Relaxed structures: amorphous Hf57Al23Zr13La7 oxide

A learned potential made each cell by melting and quenching, and DFT then relaxed it at 0 K.

A cell of the glass, with its volume free (Al8Hf20La2O65Zr5), relaxed in r2SCAN+rVV10:
100
Lattice="10.7717 0 0 0 10.7717 0 0 0 10.7717" pbc="T T T"
O 8.877 9.98 0.142
O 0.225 0.851 0.234
Hf 9.37 4.951 0.306
O 10.107 6.87 0.485
Hf 4.84 0.266 0.764
Hf 1.505 2.299 0.835
O 2.888 0.847 0.901
O 10.133 3.049 0.855
O 2.227 4.318 0.903
O 6.557 10.022 0.852
O 3.978 8.73 1.041
Al 6.078 3.723 1.123
La 1.267 9.719 1.107
O 7.801 3.999 1.476
O 5.498 2.12 1.55
O 8.11 7.837 1.717
O 4.8 4.687 1.909
Hf 4.534 6.851 1.866
Hf 8.231 10.129 2.102
Al 8.92 2.802 2.185
O 1.254 7.662 2.159
O 10.09 5.2 2.462
O 8.097 1.295 2.552
Hf 10.082 7.291 2.562
O 10.002 9.385 2.57
O 1.841 2.472 2.821
Hf 2.962 4.244 2.915
O 4.718 0.169 3.094
O 3.121 6.319 3.119
O 5.93 6.709 3.187
Al 7.298 7.68 3.281
O 1.951 9.951 3.513
Hf 5.646 1.976 3.566
O 7.043 9.362 3.614
O 9.699 2.905 3.779
Al 10.603 4.39 3.965
Hf 2.048 7.973 4.003
Hf 2.592 0.963 4.142
O 6.955 3.387 4.124
O 3.968 2.86 4.177
O 8.497 6.904 4.254
O 1.551 4.656 4.366
O 0.189 7.274 4.427
O 3.942 8.455 4.72
O 6.625 0.886 4.945
Hf 5.489 9.841 4.887
Zr 8.358 2.001 5.155
O 1.29 1.468 5.428
La 6.73 5.293 5.426
O 3.895 0.279 5.58
O 10.207 4.928 5.611
O 6.06 7.763 5.821
O 9.313 0.493 5.881
O 2.19 6.972 5.917
Al 1.285 5.412 6.042
Hf 9.601 7.302 5.987
O 4.408 5.349 6.078
Hf 4.109 7.336 6.455
O 0.148 8.921 6.511
O 8.317 8.734 6.658
O 8.088 3.133 6.784
O 5.8 9.992 6.957
Al 1.169 1.753 7.118
O 8.273 6.066 7.076
Hf 4.025 3.639 7.27
O 2.067 4.368 7.257
O 0.186 6.359 7.322
Al 6.7 8.512 7.411
O 5.339 1.964 7.523
Hf 9.563 10.162 7.456
Hf 4.167 0.247 7.637
O 2.87 1.831 7.599
O 10.623 2.843 7.578
O 3.207 8.957 7.603
O 6.087 4.38 7.697
Zr 9.604 4.595 7.693
Zr 1.215 8.082 8.072
O 0.398 0.487 8.175
O 5.358 7.412 8.229
Hf 6.931 2.576 8.645
O 8.495 0.811 8.781
O 2.62 6.664 8.811
O 10.088 8.516 8.918
O 3.952 4.328 9.093
O 7.307 9 9.072
Zr 5.945 5.618 9.282
O 8.742 3.491 9.378
Hf 10.227 1.914 9.452
Zr 2.028 4.784 9.541
O 10.697 5.035 9.504
O 4.375 10.258 9.6
O 1.382 2.809 9.657
Hf 3.82 8.281 9.723
O 1.893 8.803 9.88
O 6.28 1.155 9.976
Al 7.398 10.555 9.993
O 7.824 6.127 10.062
O 6.214 3.816 10.171
Hf 8.743 8.023 10.311
O 4.741 6.559 10.638

A cell of the glass, with its volume free (Al9Hf20La3O66Zr4), relaxed in r2SCAN+rVV10:
102
Lattice="10.8865 0 0 0 10.8865 0 0 0 10.8865" pbc="T T T"
O 4.806 5.341 0.334
O 9.587 3.52 0.356
O 8.698 0.746 0.54
Al 10.027 1.839 0.625
O 6.224 10.768 0.6
O 2.085 4.45 0.774
O 2.341 9.626 0.775
O 0.286 7.33 0.883
Al 1.993 2.738 1.047
O 2.893 7.056 1.417
O 9.246 9.016 1.375
Hf 5.042 1.263 1.486
O 0.605 1.681 1.627
Hf 9.271 4.995 1.775
O 7.27 5.742 1.841
O 3.098 1.765 1.989
O 6.106 2.884 2.026
Hf 4.382 8.382 1.977
O 6.451 8.643 2.054
Zr 7.86 10.406 2.106
Hf 1.928 0.042 2.155
Hf 5.534 4.82 2.188
Al 10.564 8.101 2.367
O 4.086 10.397 2.405
Hf 1.924 5.747 2.63
O 0.209 4.641 2.697
O 9.304 6.865 2.674
O 3.63 4.356 2.756
O 0.46 9.686 2.969
O 8.566 3.65 3.126
O 5.257 6.772 3.22
O 6.224 0.407 3.282
Hf 7.463 7.349 3.304
O 8.645 0.936 3.362
O 0.83 7.263 3.545
Zr 7.115 2.28 3.822
O 3.248 8.39 3.773
O 8.199 9.112 3.885
O 2.4 0.024 4.185
O 5.974 4.33 4.226
O 4.861 2.011 4.548
O 2.793 5.74 4.543
Hf 4.516 10.861 4.486
La 10.378 3.263 4.588
Hf 1.438 8.906 4.585
Hf 3.81 3.746 4.682
O 8.207 6.044 4.933
O 2.029 2.912 5.055
Hf 4.216 7.133 5.127
O 10.784 1.101 5.507
Al 6.82 5.141 5.521
O 4.934 9.185 5.51
O 7.854 2.209 5.688
O 10.648 8.546 5.734
La 8.786 10.53 5.731
O 10.799 5.06 5.945
Zr 1.801 1.1 5.978
O 5.996 6.652 6.005
Hf 9.715 6.723 6.284
O 3.861 0.449 6.441
O 4.125 4.707 6.416
O 1.795 9.903 6.436
O 2.985 7.627 6.59
O 8.334 8.248 6.884
O 6.769 4.22 6.968
La 1.91 5.438 7.342
Al 7.164 2.421 7.377
Hf 3.801 9.501 7.403
O 7.446 0.608 7.728
O 0.244 7.027 7.741
Hf 6.958 7.154 7.766
Hf 0.495 9.022 7.788
O 10.059 10.556 7.831
O 1.987 1.791 7.858
O 5.433 2.516 7.95
Al 5.113 4.307 7.857
O 8.673 5.856 7.944
O 5.542 8.587 8.079
O 8.379 2.768 8.717
O 5.572 5.807 8.714
O 0.335 3.982 8.763
O 2.289 9.058 8.801
O 3.578 4.005 8.931
Hf 3.891 1.781 8.991
O 4.488 10.701 9.045
Al 0.954 2.374 9.128
Hf 8.838 0.547 9.165
Hf 9.367 4.429 9.285
O 2.497 6.359 9.616
O 10.821 8.71 9.738
O 10.567 1.456 9.84
O 8.115 9.629 9.751
O 7.116 7.453 9.941
Zr 6.041 9.55 9.87
O 2.203 2.128 10.314
Al 5.575 6.606 10.269
Al 3.212 4.968 10.395
Hf 1.812 8.001 10.584
Hf 9.202 7.965 10.589
O 4.793 2.108 10.671
O 9.187 5.913 10.696
O 4.781 8.139 10.801

A cell of the glass, with its volume free (Al8Hf20La2O65Zr5), relaxed in r2SCAN+rVV10:
100
Lattice="10.6905 0 0 0 10.6905 0 0 0 10.6905" pbc="T T T"
Hf 4.122 2.941 0.154
O 10.433 3.944 0.238
O 0.864 6.445 0.422
Hf 0.589 2.039 0.45
La 7.466 0.927 0.636
O 8.307 6.47 0.641
Zr 3.904 10.408 0.682
O 7.718 3.191 0.815
Al 4.393 5.84 0.892
O 5.624 4.451 1.004
O 0.697 8.992 1.046
O 8.668 9.462 1.004
Hf 7.197 8.06 1.284
O 5.148 1.458 1.387
O 5.741 9.655 1.368
Zr 9.943 5.384 1.488
O 5.484 7.041 1.63
O 2.587 0.815 1.692
O 10.317 0.815 1.883
O 3.468 3.275 2.014
O 3.255 8.793 1.958
Hf 1.734 7.418 2.076
O 3.123 5.853 2.154
O 0.843 2.983 2.32
Hf 10.037 9.539 2.516
Hf 7.051 3.671 2.817
O 7.442 1.587 2.9
O 8.769 4.707 2.874
O 0.808 5.56 2.899
O 10.268 7.548 2.9
Hf 4.927 8.524 3.015
Hf 4.083 1.571 3.164
Hf 2.301 4.229 3.267
O 7.036 8.265 3.272
Hf 0.677 1.468 3.648
O 0.991 10.118 3.825
O 6.201 5.203 3.926
O 4.463 10.376 3.934
O 5.321 2.845 4.01
O 8.97 10.2 4.247
O 2.465 2.187 4.253
O 2.062 7.536 4.254
Hf 7.887 1.242 4.793
O 3.484 4.898 4.829
Hf 0.232 6.287 4.764
O 7.84 3.266 4.856
O 4.864 7.947 4.946
O 9.94 1.932 4.978
O 0.603 4.116 4.974
Al 5.214 4.273 5.123
La 7.206 6.827 5.174
Al 1.353 9.126 5.289
Al 9.456 3.751 5.442
O 9.203 5.58 5.51
O 10.567 8.106 5.51
O 6.233 0.5 5.773
Al 9.495 9.424 5.759
Hf 3.391 6.737 5.874
Hf 4.669 9.867 5.983
O 5.29 5.777 6.345
O 2.821 9.017 6.257
O 1.542 6.033 6.371
O 0.148 10.356 6.438
O 8.045 8.843 6.472
O 5.651 3.372 6.693
Hf 1.349 3.962 6.932
O 8.136 1.39 6.986
O 4.196 0.728 7.228
O 9.917 3.444 7.222
O 1.377 1.923 7.378
O 5.613 8.816 7.486
Zr 10.083 1.22 7.619
Hf 6.099 1.588 7.583
O 3.183 3.94 7.594
O 3.653 6.66 8.001
Hf 4.889 4.731 8.097
Hf 7.619 9.299 8.367
Zr 2.637 0.889 8.653
O 0.725 4.809 8.694
O 1.222 7.921 8.82
O 9.34 10.277 8.774
O 6.73 0.32 9.047
O 8.957 7.763 8.98
Al 9.9 3.906 9.124
Hf 4.702 8.007 9.155
O 5.829 3.167 9.284
O 8.362 4.769 9.316
O 6.179 5.873 9.361
Hf 2.003 6.211 9.45
O 9.915 2.119 9.501
O 3.579 9.591 9.491
Al 7.904 6.494 9.563
O 1.03 0.15 9.668
O 4.235 1.2 9.828
Zr 10.666 8.995 9.806
O 6.639 8.242 9.906
O 2.199 2.513 10.076
O 3.681 4.81 10.074
Al 6.872 4.219 10.337
O 3.534 7.161 10.584

A cell of the glass, with its volume free (Al7Hf20La3O63Zr4), relaxed in r2SCAN+rVV10:
97
Lattice="10.6296 0 0 0 10.6296 0 0 0 10.6296" pbc="T T T"
O 0.889 3.259 0.033
Hf 7.606 2.558 0.173
O 9.908 5.805 0.217
O 5.62 2.234 0.271
O 9.428 9.668 0.264
O 2.131 5.633 0.436
O 0.896 8.187 0.448
Hf 5.642 7.549 0.522
Hf 5.282 0.234 0.66
O 7.384 0.46 0.836
O 7.594 4.59 0.826
Al 0.618 4.818 0.768
Al 3.673 4.78 0.785
Hf 9.518 7.716 0.788
O 1.028 0.421 1.033
O 3.539 0.801 1.338
O 4.661 6.103 1.452
O 7.488 7.386 1.472
Hf 0.059 2.094 1.657
O 5.061 9.069 1.801
O 8.391 2.734 2.219
O 3.648 3.859 2.246
O 0.319 4.212 2.365
Al 7.849 4.429 2.604
O 9.72 8.37 2.69
O 9.812 0.643 2.782
O 5.695 0.963 2.836
Hf 7.835 0.758 2.914
Hf 3.803 1.952 2.874
O 1.709 1.964 3.002
La 1.076 9.556 3.078
O 8.868 5.686 3.389
O 7.294 9.594 3.471
Hf 8.058 7.688 3.556
O 6.472 4.279 3.701
La 4.33 5.78 3.722
O 1.128 7.014 3.812
Hf 5.1 9.52 3.814
Hf 0.249 5.322 4.148
O 3.568 0.33 4.217
O 6.069 7.631 4.27
O 3.565 8.229 4.25
Al 1.064 1.944 4.591
O 10.444 3.163 4.727
O 4.418 2.934 4.936
O 0.555 0.314 4.962
O 7.965 1.34 4.984
O 2.317 5.043 5.191
O 8.417 7.893 5.509
Al 9.177 2.44 5.642
Hf 6.119 3.794 5.689
O 5.679 5.733 5.79
O 5.694 10.251 5.78
O 2.107 2.111 5.935
O 10.242 5.874 5.998
La 2.243 7.428 6.029
Zr 4.035 1.102 6.106
O 8.155 3.8 6.104
Zr 6.488 7.495 6.339
O 0.394 8.755 6.264
Hf 7.294 0.448 6.743
Zr 0.826 0.009 6.949
O 5.939 1.963 6.88
Hf 2.786 3.929 6.86
O 2.951 10.154 6.895
Al 9.093 5.02 6.961
O 9.738 1.572 7.061
O 4.797 8.026 7.288
Hf 9.514 7.932 7.369
O 4.927 4.251 7.473
O 7.964 6.294 7.481
O 7.568 9.171 7.517
O 3.535 2.243 7.775
O 1.145 3.928 7.828
O 3.015 5.992 8.045
O 0.343 6.997 8.371
O 9.908 9.753 8.367
O 9.338 4.369 8.577
Hf 4.042 9.312 8.608
O 7.376 0.923 8.737
Al 4.637 5.544 8.677
O 1.105 0.975 8.782
Hf 5.177 2.583 8.897
Zr 0.026 2.704 8.864
O 2.02 9.043 8.877
O 6.988 3.645 9.175
O 4.579 0.5 9.277
O 6.042 6.286 9.481
Hf 7.986 5.512 9.634
Hf 1.895 7.061 9.588
O 8.47 7.658 9.59
Hf 7.942 9.808 9.559
O 4.204 4.244 9.854
O 3.845 7.766 9.985
O 6.012 9.227 9.957
Hf 0.618 10.053 10.061
O 9.478 1.888 10.456

A cell of the glass, with its volume free (Al8Hf20La2O65Zr5), relaxed in r2SCAN+rVV10:
100
Lattice="10.629 0 0 0 10.629 0 0 0 10.629" pbc="T T T"
O 2.127 2.071 0.041
O 6.236 2.33 0.212
O 9.399 0.149 0.47
Hf 4.609 6.004 0.458
O 3.572 8.784 0.574
O 0.894 4.732 0.833
O 6.614 9.831 0.848
O 3.507 4.346 0.888
O 6.463 5.343 1.121
Hf 10.489 9.08 1.144
Zr 2.704 0.215 1.256
O 2.294 6.695 1.332
O 10.363 2.512 1.392
Hf 7.406 3.674 1.567
O 3.912 1.93 1.74
La 7.487 7.304 1.78
Zr 5.778 0.942 1.956
Al 9.51 1.1 2.026
Zr 2.071 3.181 2.086
O 9.988 7.313 2.1
O 4.946 7.045 2.238
O 7.851 1.632 2.309
O 1.606 9.336 2.426
O 8.764 4.668 2.624
Zr 0.784 6.05 2.579
O 1.632 1.253 2.747
Hf 3.278 8.103 2.659
O 4.228 10.147 2.704
O 5.914 3.018 2.762
O 9.795 10.087 2.777
O 3.228 4.121 3.416
O 0.765 4.213 3.415
O 6.417 0.336 3.881
O 9.754 1.62 3.907
O 1.992 6.95 3.901
O 7.226 7.873 3.958
Hf 9.657 3.678 4.209
Zr 0.695 10.617 4.203
Al 7.828 1.392 4.324
Hf 4.829 3.668 4.317
O 4.04 8.277 4.595
O 6.046 5.237 4.817
O 0.217 8.695 4.85
O 7.746 3.12 4.887
Hf 4.695 10.308 4.907
O 4.604 1.783 5.001
Hf 5.696 7.197 5.044
O 2.522 10.343 5.035
O 9.44 5.368 5.392
La 8.638 8.781 5.637
O 8.321 0.534 5.832
Hf 1.605 7.623 5.848
O 10.53 3.177 6.112
O 5.975 9.096 6.101
O 4.049 3.86 6.279
Hf 7.579 4.877 6.314
O 0.34 0.289 6.391
O 7.175 6.93 6.514
O 1.886 5.739 6.602
Al 4.023 2.117 6.681
Al 2.175 0.073 6.819
O 4.186 0.208 6.834
O 2.303 1.89 6.962
Hf 0.095 4.99 7.026
O 4.704 6.804 7.041
O 10.52 7.283 7.039
Hf 9.532 1.614 7.098
O 2.045 8.893 7.314
O 8.341 3.266 7.437
O 6.131 4.376 7.557
Hf 4.104 5.03 7.888
Hf 6.037 8.124 7.927
O 8.792 5.629 8.028
O 8.244 8.699 8.172
O 5.055 1.987 8.356
Al 4.527 0.198 8.597
O 2.575 0.264 8.719
O 8.208 1.167 8.734
Al 1.936 2.003 8.737
O 0.166 2.204 8.76
O 2.928 3.531 8.839
Hf 9.562 7.234 8.787
O 4.249 8.947 8.765
Hf 6.938 2.979 8.873
O 6.189 10.047 8.916
O 0.435 5.082 9.082
Hf 2.339 8.769 9.349
O 3.153 6.369 9.457
O 5.194 4.519 9.668
Hf 7.998 10.096 9.83
O 0.732 7.507 9.892
O 5.892 7.528 10.079
Hf 10.338 3.431 10.29
O 8.376 3.711 10.29
Al 1.613 5.928 10.274
Hf 4.175 2.81 10.401
O 4.44 0.405 10.506
Al 5.18 9.227 10.459
O 8.913 8.287 10.55
O 1.263 9.952 10.606

A cell of the glass, with its volume free (Al8Hf20La2O65Zr5), relaxed in r2SCAN+rVV10:
100
Lattice="10.6674 0 0 0 10.6674 0 0 0 10.6674" pbc="T T T"
O 8.706 9.247 0.026
O 0.432 3.067 0.075
Hf 8.162 7.283 0.148
O 1.133 6.014 0.181
O 10.366 0.357 0.29
O 4.404 5.399 0.46
Hf 6.048 4.155 0.696
Hf 4.447 1.111 0.837
Hf 4.956 7.276 1.016
O 3.231 8.313 1.004
O 2.448 0.544 1.06
O 6.443 0.637 1.057
O 6.915 6.037 1.096
O 0.647 8.497 1.119
O 6.329 8.796 1.183
Al 9.815 9.671 1.523
La 2.488 4.279 1.606
Al 0.228 6.619 1.633
O 4.857 2.833 1.762
O 9.212 7.301 1.942
O 10.044 4.945 2.013
O 9.174 2.271 2.082
Hf 2.204 9.651 2.312
Al 6.372 10.127 2.535
O 8.308 10.175 2.543
O 4.475 10.512 2.515
O 6.884 4.009 2.57
Zr 8.2 5.57 2.841
O 1.541 6.317 2.804
O 5.088 6.846 2.87
Al 10.117 3.477 3.027
O 0.235 9.974 2.983
Al 8.424 1.147 3.2
O 1.083 2.97 3.241
O 6.74 1.252 3.736
O 3.547 3.818 3.653
Hf 5.48 3.042 3.767
O 3.025 8.59 3.836
O 2.239 0.296 4.1
O 8.966 4.171 4.204
O 5.971 9.196 4.237
O 7.708 6.483 4.547
Zr 1.865 7.074 4.588
O 9.383 1.101 4.677
O 4.291 1.615 4.73
Zr 2.401 2.415 4.698
Hf 5.764 7.013 4.715
Zr 4.141 10.18 4.826
O 5.761 4.665 4.948
Hf 0.347 10.509 4.977
O 10.483 6.473 5.102
O 3.966 6.367 5.392
O 0.827 8.679 5.624
Hf 9.053 5.359 5.944
O 1.079 1.403 6.018
La 7.363 10.607 5.98
O 10.656 3.738 6.077
Al 4.524 4.587 6.212
O 2.861 3.737 6.273
O 1.879 6.217 6.394
O 3.266 9.052 6.481
O 5.142 0.012 6.641
O 5.84 7.608 6.736
O 9.735 10.461 6.816
O 7.923 2.008 6.892
Hf 9.967 2.05 6.932
Al 1.344 4.599 6.904
O 8.747 7.364 7.007
O 5.304 3.169 7.159
Hf 0.148 7.491 7.161
O 7.57 4.932 7.317
Hf 3.656 7.158 7.396
O 10.486 5.526 7.627
Al 7.22 7.771 7.809
O 4.228 5.31 7.875
Hf 3.754 10.258 8.117
O 7.604 9.543 8.176
O 2.932 1.463 8.251
Hf 7.152 3.305 8.258
O 1.855 7.088 8.436
Hf 3.76 3.308 8.55
O 1.757 4.081 8.572
O 0.019 1.239 8.672
O 9.39 3.288 8.668
O 10.585 8.515 8.92
Hf 9.57 10.199 8.899
O 3.955 8.356 9.03
O 2.014 10.076 9.35
Hf 0.048 4.769 9.53
O 6.657 7.696 9.518
O 8.041 0.914 9.577
O 4.931 0.119 9.726
O 5.501 3.154 9.651
O 9.253 6.055 9.912
Hf 1.583 1.332 9.995
Zr 1.877 8.181 10.04
Hf 6.764 10.012 10.141
O 3.136 2.61 10.498
O 7.774 3.585 10.491
Hf 9.229 2.187 10.64
